Crystal record: BaMgZrSe4 (P4/nbm)

BaMgZrSe4 was built from BaZnTiSe4 (P4/nbm; itself a constructed crystal) by replacing Zn by Mg, then replacing Ti by Zr.

Method
Structure relaxed by r2SCAN in our DFT code. Also run on that structure: the hybrid HSE06 (our DFT code). Relaxed separately: PBEsol (our DFT code) and the machine-learned potential PET-OMAD-S+D3(BJ).

Computing times, on virtual CPUs of a shared Intel Xeon server
Method | k-points | One run
r2SCAN (our DFT code) | 3×3×4 | 1.9 min on 1 CPU
PBEsol (our DFT code) | 3×3×4 | 54 s on 1 CPU
r2SCAN+SOC (our DFT code) | 3×3×4 | 59 s on 4 CPUs
HSE06 (our DFT code) | 2×2×2 | 70 s on 2 CPUs
RS-DDH (our DFT code) | 2×2×2 | 65 s on 2 CPUs
PET-OMAD-S+D3(BJ) | n/a | under 1 s on 1 CPU
One run is the wall time to compute the 14-atom cell from scratch, at fixed geometry with those k-points, plus any analysis of its bands, orbitals and charges, which differs between methods. One run of RS-DDH (our DFT code) leaves out the run for its permittivity.

Structure
{"space_group": "P4/nbm (No. 125, origin choice 1)", "abc_angstrom": [8.28, 8.28, 6.658], "angles": [90, 90, 90], "sites": [["Zr", "2c", 0, 0.5, 0], ["Mg", "2d", 0, 0.5, 0.5], ["Se", "8m", 0.168, 0.332, 0.2401], ["Ba", "2a", 0, 0, 0]]}

Properties
Property | Method and value
Band gap (eV) | r2SCAN gives 2.76, HSE06 gives 3.32, PBEsol gives 2.24
Formation energy (eV/atom) | r2SCAN gives −1.699, PBEsol gives −1.424, PET-OMAD-S+D3(BJ) gives −1.357
Volume per atom (Å³) | r2SCAN gives 32.60, PBEsol gives 30.98, PET-OMAD-S+D3(BJ) gives 29.12
Mean static permittivity | r2SCAN gives 7.8, PBEsol gives 8.5
Bulk modulus (GPa) | PBEsol gives 25, PET-OMAD-S+D3(BJ) gives 29
Harmonic-mean electron mass (m_e) | r2SCAN gives 0.882, PBEsol gives 0.842
Harmonic-mean hole mass (m_e) | PBEsol gives 0.80

In r2SCAN the gap is direct; the valence edge is mainly Se p; the conduction edge is mainly Zr d. Local-orbital PBEsol in the program SIESTA disagrees on the harmonic-mean electron mass, giving 2.631 m_e.

Stability
At 0 K, r2SCAN finds no imaginary vibration at the zone centre.